Relaxed structures: amorphous SiO2/HfO2 with an oxide layer of 75% Nd and 25% Hg

Each slab has the added oxide between SiO2 below and HfO2 above. Learned potentials melted, quenched and relaxed it. DFT then relaxed only its middle, for up to 12 steps.

A slab (Hf24Hg2Nd6O107Si24), relaxed in r2SCAN:
163
Lattice="10.5 0 0 0 10.5 0 0 0 30" pbc="T T F"
O 0.493 5.216 5.445
O 2.573 7.153 5.633
O 10.473 7.84 5.888
O 10.097 2.412 6.049
Si 1.056 6.641 6.071
O 5.292 7.533 6.153
O 3.752 9.564 6.185
O 7.954 8.522 6.298
Si 0.107 3.94 6.437
O 7.368 5.939 6.513
Si 3.743 7.962 6.485
O 5.491 1.182 6.652
Si 6.806 7.455 6.769
Si 9.496 8.738 6.841
O 10.063 10.273 6.775
O 2.925 1.389 6.924
Si 4.159 0.345 7.077
O 1.523 3.655 7.141
O 8.011 1.134 7.185
Si 9.605 1.288 7.157
O 6.892 3.44 7.306
O 9.396 4.462 7.375
Si 7.82 4.749 7.538
Si 6.64 1.864 7.583
O 1.114 6.364 7.663
Si 2.595 2.684 7.815
O 3.295 7.754 8.05
O 3.906 3.559 8.134
O 6.683 7.696 8.38
O 9.544 8.254 8.402
O 5.128 5.672 8.602
O 4.412 10.347 8.614
O 10.08 1.79 8.651
Si 2.109 6.927 8.795
O 6.284 1.548 9.148
O 7.615 5.301 9.057
O 2.072 2.208 9.251
Si 4.027 4.717 9.255
Si 6.416 6.373 9.265
O 2.712 5.628 9.543
Si 5.471 0.31 9.774
O 1.3 7.916 9.776
Si 10.184 7.9 9.834
Si 0.569 2.086 9.893
O 9.743 6.479 10.452
Hg 7.353 9.553 10.513
O 4.445 4.046 10.629
O 9.582 9.1 10.744
O 0.261 3.373 10.756
O 6.213 6.747 10.843
O 0.546 0.764 10.85
O 4.972 0.751 11.213
O 8.212 4.676 11.825
Si 10.116 10.294 11.768
Si 9.135 6.007 11.881
Si 4.375 3.828 12.225
O 8.802 0.4 12.414
O 8.233 7.272 12.391
O 3.561 2.41 12.519
Si 6.589 7.067 12.473
O 5.889 3.42 12.58
Si 4.328 0.957 12.679
Nd 1.315 3.432 12.721
O 0.634 9.485 12.742
O 3.187 10.313 12.726
O 3.352 4.879 12.888
O 10.322 5.666 12.944
Si 7.198 4.255 13.062
O 5.833 8.327 13.061
O 6.49 5.712 13.404
Si 1.755 10.367 13.516
O 1.178 1.375 13.629
O 5.247 0.867 14.009
O 7.996 3.338 14.097
Nd 7.887 0.936 14.513
Si 0.322 5.844 14.525
O 1.521 6.944 14.537
O 1.133 4.455 14.753
O 2.148 9.757 14.93
Hf 3.215 5.507 15.009
Nd 4.628 9.092 15.087
O 4.443 4.007 15.245
O 4.499 6.933 15.152
O 9.729 6.312 15.603
O 9.777 10.485 15.597
Hg 0.752 1.328 16.039
O 6.867 9.742 15.964
Nd 0.77 8.367 16.226
O 7.233 2.105 16.448
Nd 4.889 2.342 16.451
O 2.472 2.244 16.735
O 2.544 5.803 16.867
O 3.085 9.15 17.09
Nd 8.191 6.123 17.42
O 9.248 8.226 17.563
Hf 7.715 9.558 17.75
O 8.802 0.744 18.249
O 5.903 3.742 18.159
O 8.68 4.024 18.246
O 6.625 7.831 18.24
O 6.214 0.605 18.337
O 0.975 0.551 18.478
Hf 7.563 2.389 18.527
O 0.88 4.15 18.468
O 1.347 7.711 18.561
Hf 2.041 2.428 18.71
Hf 2.287 5.73 18.779
Hf 2.472 9.607 18.86
O 3.485 1.022 19.142
O 3.312 3.864 19.327
O 4.131 6.234 19.422
O 9.183 6.131 19.542
Hf 9.983 4.219 19.9
Hf 5.171 4.324 19.905
Hf 5.533 7.641 19.916
Hf 10.281 7.766 19.947
O 4.081 9.124 19.889
Hf 5.202 0.456 20.017
Hf 10.033 0.633 19.971
O 9.078 9.351 19.98
O 8.927 2.4 20.167
O 0.968 2.351 20.444
O 6.123 2.405 20.367
O 6.422 5.849 20.459
O 1.053 5.881 20.47
O 1.114 9.435 20.495
O 6.459 9.415 20.505
O 5.135 0.646 22.099
O 10.385 0.643 22.095
O 5.135 4.15 22.102
O 10.386 4.144 22.091
O 5.134 7.646 22.102
O 10.384 7.644 22.092
O 2.415 0.643 22.299
O 7.664 0.642 22.286
O 2.416 4.141 22.296
O 7.665 4.143 22.287
O 2.415 7.644 22.297
O 7.662 7.64 22.294
Hf 1.302 2.392 22.581
Hf 6.55 2.392 22.577
Hf 1.302 5.892 22.577
Hf 6.548 5.89 22.585
Hf 1.301 9.392 22.58
Hf 6.55 9.392 22.579
Hf 3.889 0.642 23.687
Hf 9.136 0.64 23.678
Hf 3.887 4.142 23.688
Hf 9.138 4.14 23.677
Hf 3.887 7.643 23.689
Hf 9.139 7.639 23.678
O 10.434 5.89 24.049
O 2.742 2.393 24.113
O 5.185 2.396 24.054
O 7.991 2.39 24.101
O 10.433 2.395 24.052
O 2.742 5.893 24.108
O 5.184 5.893 24.064
O 7.992 5.888 24.106
O 2.743 9.393 24.112
O 5.186 9.395 24.058
O 7.993 9.393 24.101
O 10.434 9.389 24.052

A slab (Hf24Hg2Nd6O107Si24), relaxed in r2SCAN:
163
Lattice="10.5 0 0 0 10.5 0 0 0 29" pbc="T T F"
O 1.396 0.926 5.08
O 4.021 1.155 5.122
O 2.792 8.955 5.127
O 6.609 2.054 5.276
O 0.823 3.657 5.386
Si 2.76 0.124 5.541
O 9.337 1.757 5.528
O 4.261 6.503 5.577
O 4.731 3.863 5.651
Si 0.438 2.083 5.77
Si 5.057 2.26 5.808
O 1.676 6.366 5.975
Si 2.963 7.455 5.958
O 9.622 5.495 6.187
Si 7.914 2.068 6.281
Si 0.707 5.04 6.324
Si 5.08 5.308 6.375
O 6.716 5.609 6.388
O 8.079 3.522 6.985
Si 8.201 5.135 6.957
O 2.84 0.066 7.16
O 0.707 1.94 7.352
O 5.08 1.998 7.421
O 3.342 8.028 7.435
O 7.493 1.018 7.471
O 5.368 9.921 7.735
O 1.086 4.467 7.836
O 4.499 5.243 7.905
Si 3.788 9.513 7.928
Si 6.01 0.874 8.15
O 8.447 5.785 8.414
Si 0.792 3.009 8.555
Si 4.059 5.506 9.429
O 1.865 2.125 9.503
O 2.859 6.627 9.538
O 3.54 9.522 9.514
O 10.095 3.202 9.569
O 5.997 0.947 9.749
Hg 8.122 4.306 9.803
O 3.34 4.175 10.028
O 0.253 7.164 10.446
O 5.172 5.854 10.638
Si 1.818 6.926 10.729
O 6.625 3.301 10.787
O 9.506 9.388 10.88
Si 1.545 1.692 11.007
Si 6.553 1.756 11.047
Si 3.29 9.619 11.055
O 2.518 0.455 11.446
O 7.961 1.036 11.45
Si 9.564 7.822 11.35
O 0.09 1.218 11.494
Si 2.729 4.266 11.509
O 2.42 8.268 11.52
O 8.13 7.205 11.599
Si 9.328 0.274 11.686
O 1.918 5.658 11.749
O 1.98 2.941 11.988
O 4.593 9.493 12.052
Si 5.331 5.48 12.236
O 5.5 1.473 12.277
O 4.038 4.442 12.514
O 6.529 4.693 12.964
O 10.176 7.825 12.951
Si 5.245 0.131 13.133
O 5.181 6.805 13.204
O 9.302 10.268 13.291
Nd 7.387 7.747 13.729
O 6.627 10.088 13.775
Nd 3.252 8.251 13.912
Si 10.266 9.104 13.97
O 1.271 9.576 14.074
O 4.072 0.173 14.234
O 0.65 4.329 14.193
O 7.853 2.931 14.392
Hg 3.118 4.112 14.489
Si 7.065 4.316 14.484
O 7.704 5.755 14.942
O 10.485 1.579 15.044
O 2.921 6.254 14.991
Nd 8.163 0.932 15.2
Si 0.376 3.134 15.219
O 9.468 8.609 15.301
Nd 2.231 0.532 15.627
O 5.803 4.056 15.583
Nd 0.101 6.106 15.726
O 5.982 8.248 15.744
O 1.966 2.936 15.911
Nd 4.971 6.227 15.951
O 2.799 8.731 16.064
O 9.797 3.869 16.192
O 7.644 2.108 17.402
O 7.771 10.024 17.414
O 1.277 5.212 17.534
O 4.117 2.307 17.59
O 9.283 6.405 17.588
Hf 5.895 8.997 17.573
O 1.21 10.45 17.61
O 4.198 4.821 17.676
O 4.218 10.188 17.656
Hf 5.872 3.449 17.835
O 7.538 4.599 17.824
O 0.665 7.924 17.782
O 0.607 2.582 18.02
Hf 9.213 3.395 18.043
Hf 2.42 3.493 18.009
O 4.525 7.519 18.024
Hf 2.515 8.782 18.032
Hf 9.213 8.474 18.076
O 7.208 7.697 18.436
Hf 7.667 0.79 19.152
Hf 4.206 0.944 19.241
Hf 7.883 6.013 19.231
Hf 0.624 6.266 19.166
Hf 0.72 0.965 19.261
Hf 4.043 6.021 19.321
O 5.992 2.094 19.36
O 9.278 1.945 19.484
O 2.493 2.048 19.516
O 2.418 7.255 19.455
O 9.466 9.957 19.529
O 9.558 4.703 19.632
O 5.907 4.984 19.64
O 5.995 10.004 19.598
O 2.498 4.705 19.714
O 2.548 10.014 19.734
O 9.457 7.362 19.793
O 0.727 0.633 21.348
O 4.237 0.633 21.35
O 0.732 5.885 21.347
O 4.235 5.882 21.349
O 7.729 5.884 21.349
O 7.727 0.634 21.351
O 0.732 3.354 21.537
O 4.234 3.353 21.539
O 7.736 3.354 21.541
O 4.231 8.604 21.548
O 7.725 8.603 21.549
O 0.727 8.605 21.551
Hf 2.483 4.468 21.826
Hf 5.984 4.47 21.826
Hf 9.483 4.468 21.827
Hf 2.479 9.716 21.832
Hf 5.979 9.72 21.837
Hf 9.476 9.717 21.834
Hf 0.73 1.881 22.931
Hf 4.231 1.881 22.932
Hf 7.731 1.882 22.934
Hf 0.728 7.127 22.937
Hf 4.23 7.128 22.937
Hf 7.726 7.128 22.938
O 2.479 0.582 23.304
O 5.98 0.586 23.313
O 9.477 0.582 23.307
O 2.479 5.829 23.303
O 5.98 5.831 23.307
O 9.48 5.83 23.305
O 2.48 3.024 23.35
O 5.982 3.028 23.352
O 9.484 3.026 23.356
O 2.479 8.271 23.36
O 5.976 8.275 23.366
O 9.475 8.272 23.361

A slab (Hf24Hg2Nd6O107Si24), relaxed in r2SCAN:
163
Lattice="10.5 0 0 0 10.5 0 0 0 29" pbc="T T F"
O 1.267 0.123 5.143
O 0.49 7.967 5.247
O 6.557 0.323 5.337
O 2.345 2.781 5.315
O 9.202 10.196 5.383
O 3.813 0.568 5.455
O 9.549 5.747 5.635
O 5.148 8.707 5.744
Si 0.176 9.542 5.715
Si 2.338 1.19 5.772
O 1.743 5.409 5.8
O 7.135 4.186 5.961
O 4.388 4.452 6.028
Si 0.481 6.482 6.033
Si 5.132 10.328 6
O 7.004 6.656 6.056
Si 2.765 4.144 6.17
Si 8.097 5.47 6.336
Si 7.849 10.387 6.268
Si 6.256 7.944 6.675
Si 5.749 4.013 6.851
O 7.51 8.94 6.939
O 0.181 9.492 7.329
O 1.971 1.234 7.356
O 5.652 2.505 7.405
O 7.8 0.941 7.529
O 5.297 0.058 7.626
O 0.517 6.892 7.607
O 2.685 3.723 7.74
O 8.501 5.274 7.912
O 5.387 7.601 8.006
Si 6.307 1.23 8.177
O 5.978 4.854 8.242
Si 0.326 8.301 8.397
Si 2.272 2.344 8.485
Si 7.36 5.081 9.059
O 9.329 8.213 9.073
O 3.666 1.982 9.319
O 1.124 2.533 9.588
Si 5.01 7.786 9.577
O 1.212 8.777 9.634
O 6.526 1.107 9.76
O 7.464 6.504 9.821
O 3.56 8.367 9.957
O 6.029 8.973 10.026
O 7.519 3.873 10.117
Si 8.847 7.232 10.24
O 10.01 6.134 10.464
O 5.02 6.467 10.549
Si 6.042 10.4 10.736
Si 4.156 2.025 10.86
Si 2.21 8.407 10.855
Si 1.237 2.87 11.186
O 4.622 0.502 11.259
O 5.333 3.02 11.424
O 1.297 4.468 11.494
O 1.728 7.024 11.546
Si 6.903 3.668 11.63
O 8.514 8.003 11.63
O 2.815 2.504 11.655
Si 0.537 5.902 11.714
O 2.299 9.531 12.021
O 7.013 10.137 12.005
O 0.228 2.066 12.068
Si 5.41 6.269 12.122
O 6.584 5.161 12.21
O 5.998 7.732 12.643
Si 7.366 8.633 12.559
O 7.855 2.944 12.657
O 10.194 5.912 13.055
O 4.259 5.879 13.175
Si 2.344 10.048 13.593
O 3.302 0.867 13.846
Nd 3.236 3.736 13.794
Hg 5.415 0.779 13.866
Nd 9.577 2.045 13.957
O 7.899 8.696 14.071
O 0.853 10.416 14.182
O 7.413 0.95 14.426
O 2.91 8.848 14.59
O 1.177 3.656 14.715
Nd 9.021 6.576 14.863
O 4.819 2.676 15.16
O 6.748 6.135 15.154
Nd 4.623 7.223 15.338
Hg 6.077 4.248 15.352
O 0.77 6.825 15.525
O 3.372 5.172 15.731
Hf 7.593 9.98 15.702
Nd 1.012 9.006 16.045
O 5.612 9.76 16.022
Hf 1.288 5.024 16.167
O 9.126 0.924 16.264
O 9.104 8.586 16.328
O 9.676 4.84 16.444
Nd 4.146 1.118 16.959
O 5.2 6.4 17.557
O 2.269 10.292 17.576
O 2.083 3.643 17.652
O 2.308 6.351 17.74
O 4.818 3.207 17.829
O 7.546 3.1 17.883
O 7.527 10.069 17.911
Hf 3.857 4.955 18.029
O 8.063 6.624 18.136
Hf 8.772 1.365 18.161
Hf 8.909 4.679 18.303
Hf 8.929 8.498 18.339
O 0.347 8.102 18.522
O 10.025 2.816 18.684
O 10.001 10.406 18.908
O 5.156 1.083 19.06
O 0.054 5.2 19.323
Hf 6.289 6.619 19.334
Hf 6.161 3.071 19.398
Hf 1.286 3.31 19.441
O 5.274 8.364 19.422
Hf 1.441 10.104 19.367
Hf 1.454 6.696 19.461
Hf 6.252 10.02 19.574
O 5.168 4.928 19.651
O 7.593 1.402 19.942
O 2.127 1.468 19.879
O 7.641 4.776 19.934
O 2.567 4.904 19.941
O 2.407 8.441 20.015
O 7.784 8.444 20.001
O 1.228 3.158 21.605
O 6.475 3.164 21.611
O 1.22 6.662 21.609
O 6.472 6.658 21.596
O 1.222 10.153 21.611
O 6.475 10.154 21.604
O 3.753 3.156 21.804
O 9.001 3.161 21.799
O 3.746 6.658 21.797
O 8.999 6.661 21.808
O 3.75 10.156 21.799
O 9 10.162 21.812
Hf 2.637 1.407 22.09
Hf 7.888 1.411 22.095
Hf 2.636 4.907 22.088
Hf 7.885 4.911 22.089
Hf 2.632 8.408 22.093
Hf 7.887 8.41 22.089
Hf 5.221 3.158 23.194
Hf 10.472 3.16 23.188
Hf 5.223 6.657 23.181
Hf 10.47 6.659 23.196
Hf 5.221 10.155 23.186
Hf 10.473 10.159 23.198
O 1.266 1.409 23.561
O 4.074 1.406 23.617
O 6.514 1.407 23.562
O 9.326 1.416 23.623
O 1.265 4.911 23.561
O 4.074 4.909 23.614
O 6.515 4.914 23.561
O 9.323 4.908 23.618
O 1.264 8.41 23.571
O 4.074 8.407 23.613
O 6.514 8.404 23.557
O 9.322 8.411 23.623

A slab (Hf24Hg2Nd6O107Si24), relaxed in r2SCAN:
163
Lattice="10.5 0 0 0 10.5 0 0 0 30" pbc="T T F"
O 7.506 3.908 5.387
O 5.923 6.235 5.577
O 10.264 2.8 5.664
Si 6.281 4.722 6.148
Si 8.931 3.667 6.173
O 4.933 3.802 6.22
O 3.517 6.931 6.205
O 5.306 8.948 6.218
O 1.143 0.468 6.294
O 2.437 2.69 6.301
Si 5.055 7.336 6.442
O 4.754 1.205 6.512
O 9.44 5.187 6.483
Si 0.943 2.064 6.58
O 1.452 8.335 6.7
Si 3.985 2.627 6.849
O 1.377 5.684 7.025
Si 2.263 7.018 7.209
Si 4.836 10.209 7.177
Si 1.723 9.815 7.279
O 8.547 2.899 7.556
O 6.855 5.044 7.637
O 3.308 9.922 7.604
Si 10.419 5.594 7.704
O 5.298 7.05 8.029
O 0.447 2.175 8.149
O 3.798 2.827 8.454
O 10.167 6.987 8.481
O 5.816 10.239 8.483
Si 6.586 6.3 8.622
Si 9.658 3 8.734
O 7.691 7.498 8.687
O 1.031 9.946 8.701
O 2.628 7.058 8.789
O 10.247 4.505 8.886
Si 9.086 7.808 9.404
O 9.262 9.408 9.549
Si 10.341 0.14 9.673
O 9.45 1.641 9.757
O 4.097 4.879 9.811
Si 5.688 0.661 9.875
O 5.704 2.349 9.89
Si 4.308 3.276 9.876
O 6.673 5.719 10.124
Si 3.198 6.236 10.114
O 4.208 0.311 10.508
O 8.872 7.15 10.89
O 6.78 0.319 11.041
O 4.282 7.111 10.995
O 0.607 0.084 11.081
O 3.412 2.727 11.13
O 1.957 5.981 11.093
Si 7.625 6.209 11.354
Si 3.748 1.264 11.748
O 8.293 4.864 11.921
O 6.618 6.996 12.38
Si 6.705 1.021 12.538
O 7.544 2.405 12.544
Si 4.986 7.094 12.482
Si 1.077 10.467 12.606
O 2.606 0.616 12.676
O 5.051 1.385 12.746
Si 8.235 3.754 13.092
Nd 2.131 6.949 13.054
O 4.266 8.395 13.148
O 1.177 8.981 13.186
O 0.03 0.862 13.456
O 9.797 3.486 13.548
O 4.426 5.915 13.467
O 6.933 0.091 13.801
Si 0.044 2.233 14.319
O 7.518 4.427 14.354
Nd 4.81 10.069 14.539
O 1.528 2.557 14.783
O 0.763 6.486 15.033
Nd 5.813 5.464 15.515
O 9.577 2.008 15.632
Hg 0.464 8.369 15.824
O 7.694 6.899 16.041
O 5.444 8.276 15.976
Nd 9.189 4.867 16.14
Hg 2.246 5.374 16.099
O 3.529 0.13 16.329
Si 6.897 8.124 16.72
O 4.008 4.544 16.78
Nd 1.778 1.558 16.853
O 7.734 9.523 16.949
O 0.244 10.058 16.876
O 0.674 4.048 17.036
O 7.221 4.289 16.952
Hf 8.874 0.873 17.143
O 7.559 1.936 17.999
Nd 4.021 9.215 18.137
O 6.372 7.795 18.275
O 10.234 2.022 18.406
O 2.022 7.924 18.477
O 2.115 0.033 18.801
O 9.224 4.873 18.797
O 5.722 5.339 18.773
O 9.322 7.841 18.771
O 2.546 2.723 18.921
Hf 7.249 3.875 18.908
Hf 3.987 4.268 18.859
O 2.21 5.307 18.859
O 5.899 10.281 18.999
O 9.246 10.374 18.971
Hf 0.6 3.94 19.072
Hf 0.515 9.14 19.093
O 5.35 2.854 19.335
Hf 7.623 9.166 19.253
O 4.118 7.747 20.145
Hf 5.96 1.234 20.338
Hf 9.27 6.474 20.293
Hf 5.804 6.63 20.321
Hf 2.296 6.751 20.268
Hf 2.181 1.275 20.361
Hf 9.384 1.429 20.355
O 7.738 2.551 20.472
O 0.566 7.806 20.615
O 0.549 2.604 20.688
O 7.501 5.245 20.711
O 0.49 5.293 20.734
O 7.505 7.761 20.657
O 4.043 0.529 20.782
O 4.027 5.217 20.75
O 0.553 10.492 20.792
O 7.63 0.018 20.859
O 2.302 6.438 22.442
O 5.8 6.442 22.441
O 9.306 6.438 22.445
O 2.303 1.19 22.458
O 5.804 1.194 22.458
O 9.304 1.19 22.459
O 2.303 3.908 22.642
O 5.805 3.913 22.645
O 9.307 3.909 22.64
O 2.303 9.163 22.649
O 9.303 9.163 22.649
O 5.805 9.167 22.652
Hf 0.555 5.025 22.924
Hf 4.053 5.024 22.923
Hf 7.557 5.025 22.921
Hf 0.553 10.277 22.94
Hf 4.053 10.277 22.94
Hf 7.555 10.279 22.942
Hf 2.304 2.44 24.04
Hf 5.805 2.443 24.039
Hf 9.306 2.443 24.039
Hf 2.302 7.684 24.031
Hf 5.803 7.685 24.031
Hf 9.303 7.686 24.032
O 0.557 1.143 24.416
O 4.055 1.143 24.415
O 7.555 1.145 24.417
O 0.557 6.389 24.4
O 4.052 6.388 24.399
O 7.552 6.39 24.395
O 0.554 3.587 24.458
O 4.053 3.586 24.456
O 7.557 3.588 24.454
O 0.551 8.831 24.462
O 4.052 8.829 24.46
O 7.554 8.831 24.464

A slab (Hf24Hg2Nd6O107Si24), relaxed in r2SCAN:
163
Lattice="10.5 0 0 0 10.5 0 0 0 29" pbc="T T F"
O 0.204 5.249 5.108
O 2.096 7.242 5.241
O 9.776 2.42 5.363
O 7.37 8.236 5.446
O 7.091 1.838 5.509
O 10 7.893 5.464
O 4.869 7.239 5.577
O 8.949 10.359 5.572
Si 0.604 6.722 5.729
Si 10.411 3.842 5.945
Si 8.625 1.405 5.995
Si 8.78 8.806 6.045
O 4.255 3.054 6.113
Si 3.409 7.758 6.086
O 3.461 9.398 6.111
Si 6.324 7.329 6.299
Si 5.748 2.313 6.396
O 1.421 3.504 6.528
O 7.015 5.874 6.488
O 5.224 0.851 6.917
O 9.135 4.276 6.858
Si 2.862 2.906 7.035
Si 3.783 0.12 7.142
O 2.651 1.291 7.104
O 6.499 3.457 7.268
Si 7.624 4.631 7.312
O 0.657 6.54 7.346
O 8.755 1.414 7.638
O 3.221 7.095 7.564
O 8.639 8.682 7.694
O 6.136 8.044 7.763
Si 1.826 6.92 8.387
O 3.176 3.6 8.493
O 3.758 9.966 8.603
Si 7.291 8.768 8.653
O 7.843 4.937 8.876
O 7.026 10.352 8.9
O 1.513 8.394 9.018
Si 8.04 1.136 9.065
O 1.753 5.659 9.406
O 7.325 2.467 9.529
Si 2.564 9.502 9.6
Si 2.618 4.332 9.836
O 1.785 0.356 10.002
O 7.811 8.069 10.016
O 9.176 0.714 10.157
Si 7.525 4.026 10.228
O 1.948 3.059 10.595
O 6.007 3.907 10.913
O 3.572 5.072 10.922
O 5.567 7.474 10.87
O 3.134 8.642 10.866
Si 1.89 1.535 11.126
O 8.786 3.512 11.192
Si 7.151 7.225 11.236
O 7.671 5.715 11.329
Si 9.676 0.646 11.675
Si 4.433 8.205 11.723
O 0.526 1.463 11.956
O 3.102 1.082 12.066
Hg 0.305 7.604 12.203
O 9.758 9.639 12.222
Si 5.706 3.39 12.395
O 4.961 9.606 12.352
O 5.495 1.784 12.501
Si 3.451 5.401 12.521
Si 8.641 3.102 12.74
O 7.435 7.782 12.745
O 8.68 1.427 12.792
O 3.972 7.023 12.803
Si 4.423 0.6 12.88
O 4.565 4.322 13.116
O 1.988 5.317 13.142
O 7.117 3.602 13.248
O 9.559 4.003 13.675
Nd 8.023 5.823 14.004
O 9.988 7.406 14.114
Nd 8.213 9.586 14.082
O 4.255 0.413 14.426
O 6.096 5.744 15.167
O 6.276 9.444 15.243
Nd 0.836 4.748 15.252
Nd 4.439 7.719 15.385
O 7.147 2.238 15.736
O 4.594 2.537 15.776
O 0.725 2.609 15.928
O 2.608 6.218 15.948
Hf 5.641 0.745 15.963
Nd 0.668 8.331 16.009
O 2.755 9.087 16.022
Hg 9.215 2.255 16.069
Hf 5.879 4.004 16.11
O 9.177 5.504 16.093
O 9.205 9.701 16.079
Nd 2.872 2.349 17.344
O 4.378 0.392 17.474
O 4.463 4.511 17.453
O 6.936 0.379 17.67
O 7.06 4.313 17.719
O 1.644 4.399 17.72
O 4.339 7.644 17.703
O 7.059 7.617 17.73
O 1.648 0.391 17.806
O 9.611 7.657 17.777
Hf 8.316 5.978 17.935
Hf 3.048 5.941 18.049
O 1.74 7.676 17.98
Hf 8.227 9.321 17.956
Hf 3.074 9.386 18.125
O 9.987 2.411 18.799
O 4.598 2.429 19.071
O 9.782 9.661 19.209
Hf 5.751 0.755 19.325
O 9.797 5.648 19.252
Hf 0.504 0.768 19.382
Hf 0.534 4.017 19.378
Hf 5.741 4.087 19.355
Hf 0.397 7.632 19.419
Hf 5.693 7.627 19.358
O 4.584 9.426 19.541
O 4.543 5.88 19.555
O 1.839 2.41 19.819
O 1.794 5.942 19.813
O 7.114 5.947 19.77
O 7.134 9.313 19.782
O 6.964 2.396 19.88
O 1.788 9.341 19.853
O 0.66 0.644 21.467
O 5.908 0.643 21.468
O 0.659 4.143 21.465
O 5.908 4.144 21.47
O 0.658 7.649 21.466
O 5.909 7.643 21.466
O 3.188 0.648 21.662
O 8.438 0.641 21.667
O 3.187 4.147 21.663
O 8.435 4.14 21.663
O 3.186 7.649 21.659
O 8.437 7.645 21.665
Hf 2.073 2.397 21.95
Hf 2.073 5.898 21.947
Hf 2.07 9.398 21.948
Hf 7.322 2.39 21.953
Hf 7.323 5.892 21.952
Hf 7.322 9.393 21.953
Hf 4.656 0.644 23.053
Hf 9.91 0.642 23.055
Hf 4.659 4.145 23.055
Hf 9.91 4.142 23.05
Hf 4.656 7.646 23.05
Hf 9.909 7.645 23.053
O 0.704 2.396 23.423
O 5.953 2.393 23.427
O 0.705 5.897 23.42
O 5.955 5.897 23.426
O 0.701 9.398 23.422
O 5.947 9.393 23.421
O 3.511 2.397 23.479
O 8.763 2.393 23.48
O 3.513 5.898 23.474
O 8.765 5.892 23.475
O 3.506 9.397 23.478
O 8.758 9.394 23.486

A slab (Hf24Hg2Nd6O107Si24), relaxed in r2SCAN:
163
Lattice="10.5 0 0 0 10.5 0 0 0 29" pbc="T T F"
O 7.592 0.254 5.105
O 5.003 0.852 5.096
O 8.409 8.034 5.11
O 10.147 10.115 5.331
O 2.281 0.068 5.382
O 4.732 4.597 5.545
O 7.334 5.437 5.483
Si 8.635 9.6 5.633
O 6.743 2.852 5.651
Si 6.46 1.243 5.766
O 3.147 2.494 5.849
O 2.041 4.934 5.819
Si 3.574 0.929 5.894
O 9.927 5.965 5.916
Si 8.407 6.592 5.941
Si 6.264 4.363 6.101
Si 3.355 4.049 6.234
Si 0.918 10.482 6.28
Si 0.693 5.272 6.687
O 0.814 1.424 7.002
O 8.428 9.501 7.242
O 3.861 0.274 7.37
O 6.341 0.931 7.358
O 0.218 3.897 7.351
O 7.872 6.981 7.433
O 5.873 8.886 7.549
O 0.94 9.397 7.484
O 6.105 4.55 7.732
O 3.555 4.084 7.859
O 1.153 6.205 7.914
Si 7.405 8.448 7.938
Si 5.293 10.36 8.01
Si 0.314 2.493 8.092
O 9.287 2.164 8.486
Si 4.897 4.13 8.773
Si 0.78 9.579 9.1
O 1.307 2.495 9.376
O 7.388 0.332 9.542
Si 1.123 6.542 9.498
O 7.023 7.764 9.507
O 9.917 10.341 9.461
Si 8.831 1.018 9.563
O 5.036 2.825 9.643
O 5.029 10.332 9.62
O 5.244 5.48 9.668
O 0.702 8.108 9.711
O 1.915 10.477 9.899
O 10.468 5.631 10.168
Si 6.542 6.345 10.242
O 2.55 6.373 10.238
Si 1.863 1.49 10.523
O 7.869 5.371 10.469
Si 6.232 0.095 10.716
O 8.792 1.675 11.024
O 3.227 1.959 11.222
Si 4.728 2.577 11.218
Si 9.304 5.315 11.235
O 5.812 1.45 11.609
Hg 2.96 7.771 11.617
O 0.793 1.564 11.77
O 5.917 6.499 11.762
O 6.676 9.585 11.813
O 9.697 3.873 11.92
Si 9.816 2.274 12.105
O 4.842 3.926 12.096
O 9.312 6.312 12.49
Si 5.372 5.322 12.785
O 9.487 8.94 12.778
O 3.027 9.215 13.005
O 9.481 1.642 13.524
Si 9.507 7.508 13.561
O 6.656 4.984 13.749
Nd 0.649 10.215 13.694
O 4.35 6.098 13.778
Nd 7.679 10.257 13.78
O 0.432 7.431 14.348
O 5.954 8.987 14.497
Hg 8.189 4.017 14.632
O 2.02 4.33 14.714
O 8.364 7.432 14.727
Hf 4.095 9.497 14.694
O 4.152 0.852 15.329
Nd 2.31 6.441 15.257
Nd 6.173 6.796 15.319
O 9.559 10.017 15.291
O 1.945 9.36 15.445
O 7.084 1.441 15.493
O 1.397 1.321 15.824
O 9.674 3.515 15.863
O 4.113 7.931 15.952
Hf 1.216 3.365 16.11
O 5.09 3.974 16.174
Hf 5.405 2.01 16.329
Si 1.749 10.441 16.628
Nd 9.641 8.096 16.802
Nd 9.041 1.141 16.906
O 0.636 5.458 17.088
O 2.678 3.33 17.529
O 8.334 6.189 17.599
O 5.606 6.459 17.567
O 8.207 9.586 17.63
O 7.874 3.126 17.668
O 3.06 6.277 17.693
O 2.874 9.878 17.705
O 0.473 10.26 17.659
O 5.518 9.829 17.845
Hf 4.347 4.625 17.95
O 0.123 2.631 18.029
Hf 9.428 4.49 17.999
Hf 4.367 8.208 18.056
O 5.215 2.337 18.302
O 0.532 7.89 18.798
Hf 1.569 6.207 19.108
Hf 6.97 6.372 19.218
Hf 7.005 9.628 19.197
Hf 1.658 2.938 19.286
Hf 6.833 2.912 19.322
Hf 1.593 9.617 19.312
O 5.705 4.676 19.405
O 0.353 4.66 19.523
O 7.779 1.054 19.649
O 5.681 7.97 19.559
O 2.309 1.062 19.722
O 2.958 4.556 19.725
O 2.941 8.118 19.682
O 8.199 4.584 19.753
O 8.174 8 19.79
O 1.676 2.812 21.39
O 6.924 2.815 21.401
O 1.673 6.316 21.395
O 6.92 6.318 21.407
O 1.671 9.807 21.39
O 6.919 9.811 21.403
O 4.204 2.811 21.592
O 9.451 2.813 21.596
O 4.203 6.311 21.588
O 9.449 6.313 21.595
O 4.2 9.809 21.597
O 9.447 9.808 21.599
Hf 3.091 1.06 21.874
Hf 8.339 1.061 21.885
Hf 3.089 4.561 21.873
Hf 8.337 4.561 21.888
Hf 3.086 8.059 21.876
Hf 8.333 8.061 21.89
Hf 0.429 2.809 22.979
Hf 5.674 2.81 22.985
Hf 0.424 6.31 22.981
Hf 5.668 6.31 22.988
Hf 0.427 9.807 22.98
Hf 5.672 9.809 22.988
O 1.722 1.057 23.344
O 1.722 4.556 23.348
O 4.527 1.062 23.408
O 6.969 1.062 23.356
O 9.782 1.061 23.408
O 4.526 4.563 23.405
O 6.969 4.558 23.363
O 9.781 4.563 23.41
O 1.722 8.062 23.355
O 4.525 8.057 23.408
O 6.969 8.065 23.368
O 9.78 8.058 23.412
